Relaxed surfaces of Cu15Zn4In (P4/mmm)

Miller indices refer to the conventional cell with roughly a = 3.7 Å, c = 18.8 Å. A slab's termination, or an adsorbate's site, needn't be the most stable one. Unless it was free, the lattice is the bulk crystal's, which may come from another functional.

A (001) slab (15 Cu, 1 In and 4 Zn atoms), relaxed in RPBE with the first 10 atoms held:
20
Lattice="3.7631 0 0 0 3.7631 0 0 0 31.108" pbc="T T F"
Cu 1.882 0 6.008
Cu 0 1.882 6.008
Cu 0 0 7.773
Zn 1.882 1.882 7.761
Cu 1.882 0 9.604
Cu 0 1.882 9.604
Cu 0 0 11.441
Zn 1.882 1.882 11.439
Cu 1.882 0 13.274
Cu 0 1.882 13.274
Cu 0 0 15.113
Zn 1.882 1.882 15.117
Cu 1.882 0 16.953
Cu 0 1.882 16.953
Cu 0 0 18.778
Zn 1.882 1.882 18.788
Cu 1.882 0 20.61
Cu 0 1.882 20.61
Cu 0 0 22.382
In 1.882 1.882 22.971

A (001) slab with O added as an adsorbate (60 Cu, 4 In, 1 O and 16 Zn atoms), relaxed in RPBE with the first 40 atoms held:
81
Lattice="7.5261 0 0 0 7.5261 0 0 0 31.108" pbc="T T F"
In 1.882 1.882 5.645
In 5.645 1.882 5.645
In 1.882 5.645 5.645
In 5.645 5.645 5.645
Cu 0 0 6.232
Cu 3.763 0 6.232
Cu 0 3.763 6.232
Cu 3.763 3.763 6.232
Cu 1.882 0 7.999
Cu 5.645 0 7.999
Cu 0 1.882 7.999
Cu 3.763 1.882 7.999
Cu 1.882 3.763 7.999
Cu 5.645 3.763 7.999
Cu 0 5.645 7.999
Cu 3.763 5.645 7.999
Cu 0 0 9.827
Cu 3.763 0 9.827
Zn 1.882 1.882 9.818
Zn 5.645 1.882 9.818
Cu 0 3.763 9.827
Cu 3.763 3.763 9.827
Zn 1.882 5.645 9.818
Zn 5.645 5.645 9.818
Cu 1.882 0 11.664
Cu 5.645 0 11.664
Cu 0 1.882 11.664
Cu 3.763 1.882 11.664
Cu 1.882 3.763 11.664
Cu 5.645 3.763 11.664
Cu 0 5.645 11.664
Cu 3.763 5.645 11.664
Cu 0 0 13.501
Cu 3.763 0 13.501
Zn 1.882 1.882 13.499
Zn 5.645 1.882 13.499
Cu 0 3.763 13.501
Cu 3.763 3.763 13.501
Zn 1.882 5.645 13.499
Zn 5.645 5.645 13.499
Cu 1.874 0 15.331
Cu 5.652 0 15.331
Cu 0 1.874 15.331
Cu 3.763 1.878 15.327
Cu 1.878 3.763 15.327
Cu 5.648 3.763 15.327
Cu 3.763 5.648 15.327
Cu 0 5.652 15.331
Cu 0 0 17.194
Cu 3.763 0 17.155
Zn 1.883 1.883 17.167
Zn 5.643 1.883 17.167
Cu 0 3.763 17.155
Cu 3.763 3.763 17.162
Zn 1.883 5.643 17.167
Zn 5.643 5.643 17.167
Cu 1.922 0 19.004
Cu 5.604 0 19.004
Cu 0 1.922 19.004
Cu 3.763 1.883 19.007
Cu 1.883 3.763 19.007
Cu 5.643 3.763 19.007
Cu 0 5.604 19.004
Cu 3.763 5.643 19.007
Cu 0 0 20.694
Zn 1.873 1.873 20.843
Zn 5.653 1.873 20.843
Cu 3.763 3.763 20.824
Zn 1.873 5.653 20.843
Zn 5.653 5.653 20.843
Cu 3.763 0 20.917
Cu 0 3.763 20.917
Cu 3.763 1.897 22.598
Cu 1.897 3.763 22.598
Cu 5.629 3.763 22.598
Cu 3.763 5.629 22.598
Cu 1.879 0 22.665
Cu 5.647 0 22.665
Cu 0 1.879 22.665
Cu 0 5.647 22.665
O 0 0 23.441

A (001) slab with O added as an adsorbate (60 Cu, 4 In, 1 O and 16 Zn atoms), relaxed in RPBE with the first 40 atoms held:
81
Lattice="7.5261 0 0 0 7.5261 0 0 0 31.108" pbc="T T F"
In 1.882 1.882 5.645
In 5.645 1.882 5.645
In 1.882 5.645 5.645
In 5.645 5.645 5.645
Cu 0 0 6.232
Cu 3.763 0 6.232
Cu 0 3.763 6.232
Cu 3.763 3.763 6.232
Cu 1.882 0 7.999
Cu 5.645 0 7.999
Cu 0 1.882 7.999
Cu 3.763 1.882 7.999
Cu 1.882 3.763 7.999
Cu 5.645 3.763 7.999
Cu 0 5.645 7.999
Cu 3.763 5.645 7.999
Cu 0 0 9.827
Cu 3.763 0 9.827
Zn 1.882 1.882 9.818
Zn 5.645 1.882 9.818
Cu 0 3.763 9.827
Cu 3.763 3.763 9.827
Zn 1.882 5.645 9.818
Zn 5.645 5.645 9.818
Cu 1.882 0 11.664
Cu 5.645 0 11.664
Cu 0 1.882 11.664
Cu 3.763 1.882 11.664
Cu 1.882 3.763 11.664
Cu 5.645 3.763 11.664
Cu 0 5.645 11.664
Cu 3.763 5.645 11.664
Cu 0 0 13.501
Cu 3.763 0 13.501
Zn 1.882 1.882 13.499
Zn 5.645 1.882 13.499
Cu 0 3.763 13.501
Cu 3.763 3.763 13.501
Zn 1.882 5.645 13.499
Zn 5.645 5.645 13.499
Cu 1.882 0.001 15.325
Cu 5.645 0.006 15.328
Cu 3.769 1.882 15.328
Cu 7.52 1.882 15.328
Cu 1.882 3.762 15.325
Cu 5.645 3.757 15.328
Cu 3.764 5.645 15.325
Cu 7.525 5.645 15.325
Zn 1.882 1.882 17.16
Zn 5.645 1.882 17.188
Cu 0.003 3.766 17.157
Cu 3.76 3.766 17.157
Zn 1.882 5.645 17.172
Zn 5.645 5.645 17.16
Cu 0.003 7.523 17.157
Cu 3.76 7.523 17.157
Cu 1.882 0.001 19.009
Cu 0.034 1.882 18.995
Cu 3.729 1.882 18.995
Cu 1.882 3.762 19.009
Cu 5.645 3.797 18.995
Cu 3.764 5.645 19.009
Cu 7.525 5.645 19.009
Cu 5.645 7.492 18.995
Zn 5.645 1.882 20.74
Cu 3.782 0.019 20.826
Cu 7.507 0.019 20.826
Cu 3.782 3.744 20.826
Cu 7.507 3.744 20.826
Zn 1.882 5.645 20.833
Zn 1.882 1.882 20.915
Zn 5.645 5.645 20.915
Cu 1.882 3.784 22.596
Cu 0.021 5.645 22.596
Cu 3.742 5.645 22.596
Cu 1.882 7.505 22.596
Cu 0.009 1.882 22.667
Cu 3.754 1.882 22.667
Cu 5.645 3.772 22.667
Cu 5.645 7.517 22.667
O 5.645 1.882 23.423

A (001) slab with OH added as an adsorbate (60 Cu, 1 H, 4 In, 1 O and 16 Zn atoms), relaxed in RPBE with the first 40 atoms held:
82
Lattice="7.5261 0 0 0 7.5261 0 0 0 31.108" pbc="T T F"
In 1.882 1.882 5.645
In 5.645 1.882 5.645
In 1.882 5.645 5.645
In 5.645 5.645 5.645
Cu 0 0 6.232
Cu 3.763 0 6.232
Cu 0 3.763 6.232
Cu 3.763 3.763 6.232
Cu 1.882 0 7.999
Cu 5.645 0 7.999
Cu 0 1.882 7.999
Cu 3.763 1.882 7.999
Cu 1.882 3.763 7.999
Cu 5.645 3.763 7.999
Cu 0 5.645 7.999
Cu 3.763 5.645 7.999
Cu 0 0 9.827
Cu 3.763 0 9.827
Zn 1.882 1.882 9.818
Zn 5.645 1.882 9.818
Cu 0 3.763 9.827
Cu 3.763 3.763 9.827
Zn 1.882 5.645 9.818
Zn 5.645 5.645 9.818
Cu 1.882 0 11.664
Cu 5.645 0 11.664
Cu 0 1.882 11.664
Cu 3.763 1.882 11.664
Cu 1.882 3.763 11.664
Cu 5.645 3.763 11.664
Cu 0 5.645 11.664
Cu 3.763 5.645 11.664
Cu 0 0 13.501
Cu 3.763 0 13.501
Zn 1.882 1.882 13.499
Zn 5.645 1.882 13.499
Cu 0 3.763 13.501
Cu 3.763 3.763 13.501
Zn 1.882 5.645 13.499
Zn 5.645 5.645 13.499
Cu 1.878 0 15.327
Cu 0 1.878 15.327
Cu 3.762 1.88 15.326
Cu 1.88 3.762 15.326
Cu 5.645 3.762 15.327
Cu 3.762 5.645 15.327
Cu 7.524 5.644 15.326
Cu 5.644 7.524 15.326
Zn 1.888 1.888 17.167
Zn 5.643 1.881 17.163
Cu 3.763 3.763 17.163
Cu 7.524 3.76 17.158
Zn 1.881 5.643 17.163
Zn 5.642 5.642 17.171
Cu 3.76 7.524 17.158
Cu 7.517 7.517 17.162
Cu 1.871 0.005 18.986
Cu 5.629 0.005 19.007
Cu 0.005 1.871 18.986
Cu 3.773 1.878 19.01
Cu 1.878 3.773 19.01
Cu 5.649 3.754 19.009
Cu 0.005 5.629 19.007
Cu 3.754 5.649 19.009
Cu 0.002 0.002 20.839
Cu 3.76 3.76 20.809
Zn 5.645 5.645 20.819
Cu 3.714 0.014 20.854
Zn 1.869 1.869 20.855
Zn 5.697 1.873 20.868
Cu 0.014 3.714 20.854
Zn 1.873 5.697 20.868
Cu 3.817 1.922 22.58
Cu 1.922 3.817 22.58
Cu 5.623 3.787 22.602
Cu 3.787 5.623 22.602
Cu 7.487 5.584 22.584
Cu 5.584 7.487 22.584
Cu 7.501 1.96 22.757
Cu 1.96 7.501 22.757
O 0.831 0.831 24.163
H 1.356 1.356 24.791

A (001) slab with OH added as an adsorbate (60 Cu, 1 H, 4 In, 1 O and 16 Zn atoms), relaxed in RPBE with the first 40 atoms held:
82
Lattice="7.5261 0 0 0 7.5261 0 0 0 31.108" pbc="T T F"
In 1.882 1.882 5.645
In 5.645 1.882 5.645
In 1.882 5.645 5.645
In 5.645 5.645 5.645
Cu 0 0 6.232
Cu 3.763 0 6.232
Cu 0 3.763 6.232
Cu 3.763 3.763 6.232
Cu 1.882 0 7.999
Cu 5.645 0 7.999
Cu 0 1.882 7.999
Cu 3.763 1.882 7.999
Cu 1.882 3.763 7.999
Cu 5.645 3.763 7.999
Cu 0 5.645 7.999
Cu 3.763 5.645 7.999
Cu 0 0 9.827
Cu 3.763 0 9.827
Zn 1.882 1.882 9.818
Zn 5.645 1.882 9.818
Cu 0 3.763 9.827
Cu 3.763 3.763 9.827
Zn 1.882 5.645 9.818
Zn 5.645 5.645 9.818
Cu 1.882 0 11.664
Cu 5.645 0 11.664
Cu 0 1.882 11.664
Cu 3.763 1.882 11.664
Cu 1.882 3.763 11.664
Cu 5.645 3.763 11.664
Cu 0 5.645 11.664
Cu 3.763 5.645 11.664
Cu 0 0 13.501
Cu 3.763 0 13.501
Zn 1.882 1.882 13.499
Zn 5.645 1.882 13.499
Cu 0 3.763 13.501
Cu 3.763 3.763 13.501
Zn 1.882 5.645 13.499
Zn 5.645 5.645 13.499
Cu 1.874 0 15.33
Cu 5.652 0 15.33
Cu 0 1.874 15.33
Cu 3.763 1.881 15.328
Cu 1.881 3.763 15.328
Cu 5.645 3.763 15.328
Cu 3.763 5.646 15.328
Cu 0 5.652 15.33
Cu 3.763 0 17.148
Cu 0 3.763 17.148
Cu 0 0 17.19
Zn 1.885 1.885 17.171
Zn 5.641 1.885 17.171
Cu 3.763 3.763 17.167
Zn 1.885 5.642 17.171
Zn 5.641 5.642 17.171
Cu 1.916 0 18.996
Cu 5.61 0 18.996
Cu 0 1.916 18.997
Cu 3.763 1.882 19.018
Cu 1.881 3.764 19.018
Cu 5.645 3.764 19.018
Cu 0 5.611 18.996
Cu 3.763 5.645 19.018
Cu 0 0.001 20.715
Cu 3.763 3.764 20.821
Cu 3.763 0 20.897
Zn 1.867 1.868 20.857
Zn 5.659 1.868 20.857
Cu 0 3.764 20.897
Zn 1.867 5.66 20.857
Zn 5.659 5.66 20.857
Cu 3.763 1.912 22.611
Cu 1.911 3.764 22.611
Cu 5.615 3.764 22.611
Cu 3.763 5.616 22.611
Cu 1.928 0.001 22.663
Cu 5.598 0.001 22.663
Cu 0 1.929 22.663
Cu 0 5.598 22.664
O 0 7.525 23.779
H 0 7.524 24.754

A (001) slab with OH added as an adsorbate (60 Cu, 1 H, 4 In, 1 O and 16 Zn atoms), relaxed in RPBE with the first 40 atoms held:
82
Lattice="7.5261 0 0 0 7.5261 0 0 0 31.108" pbc="T T F"
In 1.882 1.882 5.645
In 5.645 1.882 5.645
In 1.882 5.645 5.645
In 5.645 5.645 5.645
Cu 0 0 6.232
Cu 3.763 0 6.232
Cu 0 3.763 6.232
Cu 3.763 3.763 6.232
Cu 1.882 0 7.999
Cu 5.645 0 7.999
Cu 0 1.882 7.999
Cu 3.763 1.882 7.999
Cu 1.882 3.763 7.999
Cu 5.645 3.763 7.999
Cu 0 5.645 7.999
Cu 3.763 5.645 7.999
Cu 0 0 9.827
Cu 3.763 0 9.827
Zn 1.882 1.882 9.818
Zn 5.645 1.882 9.818
Cu 0 3.763 9.827
Cu 3.763 3.763 9.827
Zn 1.882 5.645 9.818
Zn 5.645 5.645 9.818
Cu 1.882 0 11.664
Cu 5.645 0 11.664
Cu 0 1.882 11.664
Cu 3.763 1.882 11.664
Cu 1.882 3.763 11.664
Cu 5.645 3.763 11.664
Cu 0 5.645 11.664
Cu 3.763 5.645 11.664
Cu 0 0 13.501
Cu 3.763 0 13.501
Zn 1.882 1.882 13.499
Zn 5.645 1.882 13.499
Cu 0 3.763 13.501
Cu 3.763 3.763 13.501
Zn 1.882 5.645 13.499
Zn 5.645 5.645 13.499
Cu 1.882 0.005 15.328
Cu 0.005 1.882 15.328
Cu 3.758 1.882 15.328
Cu 1.882 3.758 15.328
Cu 5.645 3.764 15.325
Cu 3.764 5.645 15.325
Cu 7.525 5.645 15.325
Cu 5.645 7.525 15.325
Zn 1.882 1.882 17.185
Zn 5.645 1.882 17.153
Cu 3.768 3.768 17.162
Cu 7.521 3.768 17.162
Zn 1.882 5.645 17.153
Zn 5.645 5.645 17.177
Cu 3.768 7.521 17.162
Cu 7.521 7.521 17.162
Cu 5.645 0.005 19.017
Cu 3.791 1.882 18.989
Cu 7.498 1.882 18.989
Cu 1.882 3.791 18.989
Cu 5.645 3.758 19.017
Cu 0.005 5.645 19.017
Cu 3.758 5.645 19.017
Cu 1.882 7.498 18.989
Cu 0.023 0.023 20.843
Cu 3.74 0.023 20.843
Zn 1.882 1.882 20.752
Cu 0.023 3.74 20.843
Cu 3.74 3.74 20.843
Zn 5.645 5.645 20.831
Zn 5.645 1.882 20.9
Zn 1.882 5.645 20.9
Cu 5.645 3.797 22.611
Cu 3.797 5.645 22.611
Cu 7.492 5.645 22.611
Cu 5.645 7.492 22.611
Cu 3.813 1.882 22.661
Cu 7.476 1.882 22.661
Cu 1.882 3.813 22.661
Cu 1.882 7.476 22.661
O 1.882 1.882 23.79
H 1.882 1.882 24.764

A (001) slab with OH added as an adsorbate (60 Cu, 1 H, 4 In, 1 O and 16 Zn atoms), relaxed in RPBE with the first 40 atoms held:
82
Lattice="7.5261 0 0 0 7.5261 0 0 0 31.108" pbc="T T F"
Cu 1.882 0 6.008
Cu 5.645 0 6.008
Cu 0 1.882 6.008
Cu 3.763 1.882 6.008
Cu 1.882 3.763 6.008
Cu 5.645 3.763 6.008
Cu 0 5.645 6.008
Cu 3.763 5.645 6.008
Cu 0 0 7.773
Cu 3.763 0 7.773
Zn 1.882 1.882 7.761
Zn 5.645 1.882 7.761
Cu 0 3.763 7.773
Cu 3.763 3.763 7.773
Zn 1.882 5.645 7.761
Zn 5.645 5.645 7.761
Cu 1.882 0 9.604
Cu 5.645 0 9.604
Cu 0 1.882 9.604
Cu 3.763 1.882 9.604
Cu 1.882 3.763 9.604
Cu 5.645 3.763 9.604
Cu 0 5.645 9.604
Cu 3.763 5.645 9.604
Cu 0 0 11.441
Cu 3.763 0 11.441
Zn 1.882 1.882 11.439
Zn 5.645 1.882 11.439
Cu 0 3.763 11.441
Cu 3.763 3.763 11.441
Zn 1.882 5.645 11.439
Zn 5.645 5.645 11.439
Cu 1.882 0 13.274
Cu 5.645 0 13.274
Cu 0 1.882 13.274
Cu 3.763 1.882 13.274
Cu 1.882 3.763 13.274
Cu 5.645 3.763 13.274
Cu 0 5.645 13.274
Cu 3.763 5.645 13.274
Zn 1.882 1.882 15.099
Zn 5.645 1.882 15.097
Cu 3.767 3.765 15.099
Cu 7.523 3.766 15.098
Zn 1.882 5.645 15.097
Zn 5.645 5.645 15.111
Cu 3.767 7.524 15.099
Cu 7.523 7.523 15.098
Cu 1.881 0.001 16.926
Cu 5.647 0.008 16.942
Cu 0.003 1.882 16.924
Cu 3.763 1.882 16.927
Cu 1.881 3.762 16.926
Cu 5.647 3.755 16.942
Cu 0.009 5.645 16.942
Cu 3.756 5.645 16.939
Zn 5.645 5.645 18.745
Cu 0.015 0.016 18.764
Cu 3.751 0.01 18.759
Zn 1.881 1.882 18.768
Zn 5.65 1.882 18.781
Cu 0.015 3.747 18.764
Cu 3.751 3.753 18.759
Zn 1.884 5.645 18.781
Cu 1.887 0.008 20.62
Cu 0.007 1.882 20.633
Cu 3.765 1.882 20.606
Cu 1.887 3.755 20.62
Cu 5.641 3.776 20.558
Cu 3.776 5.645 20.569
Cu 7.517 5.645 20.552
Cu 5.641 7.513 20.558
Cu 3.783 0.007 22.326
Cu 3.783 3.756 22.326
Cu 7.506 3.8 22.31
Cu 7.506 7.489 22.31
In 5.666 1.882 22.932
In 1.9 5.645 22.916
In 1.866 1.882 23.027
In 5.626 5.645 22.953
O 1.593 1.882 25.082
H 2.449 1.882 25.543

A (001) slab with H added as an adsorbate (60 Cu, 1 H, 4 In and 16 Zn atoms), relaxed in RPBE with the first 40 atoms held:
81
Lattice="7.5261 0 0 0 7.5261 0 0 0 31.108" pbc="T T F"
In 1.882 1.882 5.645
In 5.645 1.882 5.645
In 1.882 5.645 5.645
In 5.645 5.645 5.645
Cu 0 0 6.232
Cu 3.763 0 6.232
Cu 0 3.763 6.232
Cu 3.763 3.763 6.232
Cu 1.882 0 7.999
Cu 5.645 0 7.999
Cu 0 1.882 7.999
Cu 3.763 1.882 7.999
Cu 1.882 3.763 7.999
Cu 5.645 3.763 7.999
Cu 0 5.645 7.999
Cu 3.763 5.645 7.999
Cu 0 0 9.827
Cu 3.763 0 9.827
Zn 1.882 1.882 9.818
Zn 5.645 1.882 9.818
Cu 0 3.763 9.827
Cu 3.763 3.763 9.827
Zn 1.882 5.645 9.818
Zn 5.645 5.645 9.818
Cu 1.882 0 11.664
Cu 5.645 0 11.664
Cu 0 1.882 11.664
Cu 3.763 1.882 11.664
Cu 1.882 3.763 11.664
Cu 5.645 3.763 11.664
Cu 0 5.645 11.664
Cu 3.763 5.645 11.664
Cu 0 0 13.501
Cu 3.763 0 13.501
Zn 1.882 1.882 13.499
Zn 5.645 1.882 13.499
Cu 0 3.763 13.501
Cu 3.763 3.763 13.501
Zn 1.882 5.645 13.499
Zn 5.645 5.645 13.499
Cu 1.876 0 15.323
Cu 5.65 0 15.323
Cu 0 1.876 15.323
Cu 3.763 1.881 15.326
Cu 1.881 3.763 15.326
Cu 5.645 3.763 15.326
Cu 0 5.65 15.323
Cu 3.763 5.645 15.326
Cu 3.763 0 17.145
Cu 0 3.763 17.145
Cu 0 0 17.181
Zn 1.88 1.88 17.169
Zn 5.646 1.88 17.169
Cu 3.763 3.763 17.157
Zn 1.88 5.646 17.169
Zn 5.646 5.646 17.169
Cu 1.914 0 19.006
Cu 5.612 0 19.006
Cu 0 1.914 19.006
Cu 3.763 1.882 19.003
Cu 1.882 3.763 19.003
Cu 5.644 3.763 19.003
Cu 0 5.612 19.006
Cu 3.763 5.644 19.003
Cu 0 0 20.709
Cu 3.763 3.763 20.824
Cu 3.763 0 20.891
Zn 1.887 1.887 20.852
Zn 5.64 1.887 20.852
Cu 0 3.763 20.891
Zn 1.887 5.64 20.852
Zn 5.64 5.64 20.852
Cu 1.85 0 22.641
Cu 5.676 0 22.641
Cu 0 1.85 22.641
Cu 3.763 1.884 22.615
Cu 1.884 3.763 22.615
Cu 5.642 3.763 22.615
Cu 3.763 5.642 22.615
Cu 0 5.676 22.641
H 0 0 23.131

A (001) slab with H added as an adsorbate (60 Cu, 1 H, 4 In and 16 Zn atoms), relaxed in RPBE with the first 40 atoms held:
81
Lattice="7.5261 0 0 0 7.5261 0 0 0 31.108" pbc="T T F"
In 1.882 1.882 5.645
In 5.645 1.882 5.645
In 1.882 5.645 5.645
In 5.645 5.645 5.645
Cu 0 0 6.232
Cu 3.763 0 6.232
Cu 0 3.763 6.232
Cu 3.763 3.763 6.232
Cu 1.882 0 7.999
Cu 5.645 0 7.999
Cu 0 1.882 7.999
Cu 3.763 1.882 7.999
Cu 1.882 3.763 7.999
Cu 5.645 3.763 7.999
Cu 0 5.645 7.999
Cu 3.763 5.645 7.999
Cu 0 0 9.827
Cu 3.763 0 9.827
Zn 1.882 1.882 9.818
Zn 5.645 1.882 9.818
Cu 0 3.763 9.827
Cu 3.763 3.763 9.827
Zn 1.882 5.645 9.818
Zn 5.645 5.645 9.818
Cu 1.882 0 11.664
Cu 5.645 0 11.664
Cu 0 1.882 11.664
Cu 3.763 1.882 11.664
Cu 1.882 3.763 11.664
Cu 5.645 3.763 11.664
Cu 0 5.645 11.664
Cu 3.763 5.645 11.664
Cu 0 0 13.501
Cu 3.763 0 13.501
Zn 1.882 1.882 13.499
Zn 5.645 1.882 13.499
Cu 0 3.763 13.501
Cu 3.763 3.763 13.501
Zn 1.882 5.645 13.499
Zn 5.645 5.645 13.499
Cu 5.65 0.002 15.327
Cu 3.767 1.879 15.329
Cu 7.524 1.876 15.327
Cu 1.88 3.762 15.325
Cu 5.647 3.759 15.329
Cu 0.002 5.647 15.329
Cu 3.765 5.646 15.325
Cu 1.879 7.524 15.329
Zn 1.881 1.88 17.161
Zn 5.642 1.884 17.178
Cu 0.003 3.757 17.156
Cu 3.763 3.764 17.159
Zn 1.885 5.641 17.171
Zn 5.646 5.645 17.161
Cu 0.008 7.519 17.177
Cu 3.769 7.523 17.156
Cu 0.007 1.881 19.001
Cu 3.744 1.88 19.003
Cu 1.884 3.756 19.011
Cu 5.646 3.782 19.003
Cu 0.001 5.618 19.006
Cu 3.77 5.643 19.011
Cu 1.909 7.525 19.006
Cu 5.646 7.519 19.001
Zn 5.636 1.89 20.815
Cu 3.767 3.759 20.831
Zn 1.889 5.637 20.843
Cu 0.017 7.509 20.793
Cu 3.801 0.01 20.861
Zn 1.848 1.875 20.883
Cu 7.516 3.725 20.861
Zn 5.652 5.678 20.883
Cu 3.738 1.899 22.607
Cu 1.879 3.76 22.609
Cu 5.627 3.789 22.607
Cu 0.024 5.615 22.601
Cu 3.766 5.647 22.609
Cu 1.911 7.503 22.601
Cu 5.664 0.04 22.693
Cu 7.486 1.862 22.693
H 6.528 0.998 23.742

A (001) slab with H added as an adsorbate (60 Cu, 1 H, 4 In and 16 Zn atoms), relaxed in RPBE with the first 40 atoms held:
81
Lattice="7.5261 0 0 0 7.5261 0 0 0 31.108" pbc="T T F"
In 1.882 1.882 5.645
In 5.645 1.882 5.645
In 1.882 5.645 5.645
In 5.645 5.645 5.645
Cu 0 0 6.232
Cu 3.763 0 6.232
Cu 0 3.763 6.232
Cu 3.763 3.763 6.232
Cu 1.882 0 7.999
Cu 5.645 0 7.999
Cu 0 1.882 7.999
Cu 3.763 1.882 7.999
Cu 1.882 3.763 7.999
Cu 5.645 3.763 7.999
Cu 0 5.645 7.999
Cu 3.763 5.645 7.999
Cu 0 0 9.827
Cu 3.763 0 9.827
Zn 1.882 1.882 9.818
Zn 5.645 1.882 9.818
Cu 0 3.763 9.827
Cu 3.763 3.763 9.827
Zn 1.882 5.645 9.818
Zn 5.645 5.645 9.818
Cu 1.882 0 11.664
Cu 5.645 0 11.664
Cu 0 1.882 11.664
Cu 3.763 1.882 11.664
Cu 1.882 3.763 11.664
Cu 5.645 3.763 11.664
Cu 0 5.645 11.664
Cu 3.763 5.645 11.664
Cu 0 0 13.501
Cu 3.763 0 13.501
Zn 1.882 1.882 13.499
Zn 5.645 1.882 13.499
Cu 0 3.763 13.501
Cu 3.763 3.763 13.501
Zn 1.882 5.645 13.499
Zn 5.645 5.645 13.499
Cu 1.882 0.005 15.325
Cu 0.005 1.882 15.325
Cu 3.758 1.882 15.325
Cu 1.882 3.758 15.325
Cu 5.645 3.765 15.326
Cu 3.765 5.645 15.326
Cu 7.524 5.645 15.326
Cu 5.645 7.524 15.326
Zn 5.645 1.882 17.148
Zn 1.882 5.645 17.148
Cu 0 0 17.164
Cu 3.763 0 17.164
Zn 1.882 1.882 17.181
Cu 0 3.763 17.164
Cu 3.763 3.763 17.164
Zn 5.645 5.645 17.172
Cu 5.645 0.002 19.009
Cu 3.8 1.882 18.996
Cu 7.49 1.882 18.996
Cu 1.882 3.8 18.996
Cu 5.645 3.761 19.009
Cu 0.002 5.645 19.009
Cu 3.761 5.645 19.009
Cu 1.882 7.49 18.996
Zn 1.882 1.882 20.708
Cu 0.006 0.006 20.837
Cu 3.757 0.006 20.837
Cu 0.006 3.757 20.837
Cu 3.757 3.757 20.837
Zn 5.645 5.645 20.846
Zn 5.645 1.882 20.914
Zn 1.882 5.645 20.914
Cu 5.645 3.77 22.613
Cu 3.77 5.645 22.613
Cu 7.519 5.645 22.613
Cu 5.645 7.519 22.613
Cu 1.882 0.055 22.651
Cu 0.055 1.882 22.651
Cu 3.708 1.882 22.651
Cu 1.882 3.708 22.651
H 1.882 1.882 23.261

A (001) slab with H added as an adsorbate (60 Cu, 1 H, 4 In and 16 Zn atoms), relaxed in RPBE with the first 40 atoms held:
81
Lattice="7.5261 0 0 0 7.5261 0 0 0 31.108" pbc="T T F"
Cu 1.882 0 6.008
Cu 5.645 0 6.008
Cu 0 1.882 6.008
Cu 3.763 1.882 6.008
Cu 1.882 3.763 6.008
Cu 5.645 3.763 6.008
Cu 0 5.645 6.008
Cu 3.763 5.645 6.008
Cu 0 0 7.773
Cu 3.763 0 7.773
Zn 1.882 1.882 7.761
Zn 5.645 1.882 7.761
Cu 0 3.763 7.773
Cu 3.763 3.763 7.773
Zn 1.882 5.645 7.761
Zn 5.645 5.645 7.761
Cu 1.882 0 9.604
Cu 5.645 0 9.604
Cu 0 1.882 9.604
Cu 3.763 1.882 9.604
Cu 1.882 3.763 9.604
Cu 5.645 3.763 9.604
Cu 0 5.645 9.604
Cu 3.763 5.645 9.604
Cu 0 0 11.441
Cu 3.763 0 11.441
Zn 1.882 1.882 11.439
Zn 5.645 1.882 11.439
Cu 0 3.763 11.441
Cu 3.763 3.763 11.441
Zn 1.882 5.645 11.439
Zn 5.645 5.645 11.439
Cu 1.882 0 13.274
Cu 5.645 0 13.274
Cu 0 1.882 13.274
Cu 3.763 1.882 13.274
Cu 1.882 3.763 13.274
Cu 5.645 3.763 13.274
Cu 0 5.645 13.274
Cu 3.763 5.645 13.274
Cu 3.763 0 15.091
Zn 1.885 1.885 15.108
Zn 5.645 1.883 15.101
Cu 0 3.763 15.091
Cu 3.763 3.763 15.102
Zn 1.883 5.645 15.101
Zn 5.644 5.644 15.105
Cu 7.525 7.525 15.108
Cu 5.635 0.002 16.933
Cu 3.77 1.876 16.939
Cu 7.524 1.892 16.931
Cu 1.876 3.77 16.939
Cu 5.647 3.764 16.94
Cu 0.002 5.635 16.933
Cu 3.764 5.647 16.94
Cu 1.892 7.524 16.931
Cu 0.004 0.004 18.739
Cu 3.762 3.762 18.748
Zn 1.876 1.876 18.751
Zn 5.656 1.874 18.778
Cu 7.519 3.768 18.789
Zn 1.874 5.656 18.778
Zn 5.659 5.659 18.777
Cu 3.768 7.519 18.789
Cu 1.859 0.018 20.621
Cu 5.7 0.006 20.632
Cu 0.018 1.859 20.621
Cu 3.751 1.881 20.563
Cu 1.881 3.751 20.563
Cu 5.634 3.769 20.583
Cu 3.769 5.634 20.583
Cu 0.006 5.7 20.632
Cu 3.799 0.026 22.314
Cu 0.026 3.799 22.314
Cu 3.728 3.728 22.352
Cu 7.502 7.502 22.555
In 5.65 1.931 22.894
In 5.603 5.603 22.947
In 1.931 5.65 22.894
In 1.874 1.874 22.982
H 0.55 0.55 23.964
